Relaxed structures: Fm-3m CaS(100) on Fm-3m AgBr(100)

1 cell of CaS(100) on 1 of AgBr(100), with [01-1] along [011]; the film is strained by +1.0% and +1.0% in the plane and −0.1% along its normal. The learned potential PET-MAD placed the film on the substrate, for up to three pairs of terminations. DFT then relaxed up to 6 Å on each side of the interface, with the rest of the substrate held and the rest of the film rigid, and the same atoms of each slab alone.

The interface (8 Ag, 8 Br, 7 Ca and 7 S atoms), relaxed in r2SCAN+rVV10:
30
Lattice="4.0586 0 0 0 4.0586 0 0 0 53.76" pbc="T T F"
Br 4.055 0.018 6.834
Ag 2.028 2.046 7.133
Ag 0.006 0.01 9.692
Br 2.035 2.041 9.907
Br 0 0 12.725
Ag 2.029 2.029 12.725
Ag 0 0 15.595
Br 2.029 2.029 15.595
Br 0 0 18.465
Ag 2.029 2.029 18.465
Ag 0 0 21.334
Br 2.029 2.029 21.334
Ag 1.957 1.862 24.123
Br 3.999 3.918 24.278
Br 1.976 1.894 26.989
Ag 4.006 3.919 27.341
Ca 1.976 1.875 29.909
S 4.002 3.904 29.927
S 1.973 1.874 32.736
Ca 4.004 3.901 32.746
Ca 1.974 1.875 35.569
S 4.004 3.904 35.569
S 1.974 1.875 38.408
Ca 4.004 3.904 38.408
Ca 1.974 1.875 41.247
S 4.004 3.904 41.247
S 1.974 1.874 44.062
Ca 4.006 3.904 44.096
Ca 1.978 1.872 46.844
S 4.006 3.902 46.926

The strained slab of Fm-3m CaS(100) alone (7 Ca and 7 S atoms), relaxed in r2SCAN+rVV10:
14
Lattice="4.0586 0 0 0 4.0586 0 0 0 30.24" pbc="T T F"
S 4.004 3.902 6.599
Ca 1.975 1.873 6.694
Ca 4.004 3.903 9.439
S 1.974 1.874 9.461
Ca 1.974 1.875 12.281
S 4.004 3.904 12.281
S 1.974 1.875 15.12
Ca 4.004 3.904 15.12
Ca 1.974 1.875 17.959
S 4.004 3.904 17.959
S 1.974 1.874 20.774
Ca 4.006 3.904 20.808
Ca 1.978 1.872 23.556
S 4.006 3.902 23.638
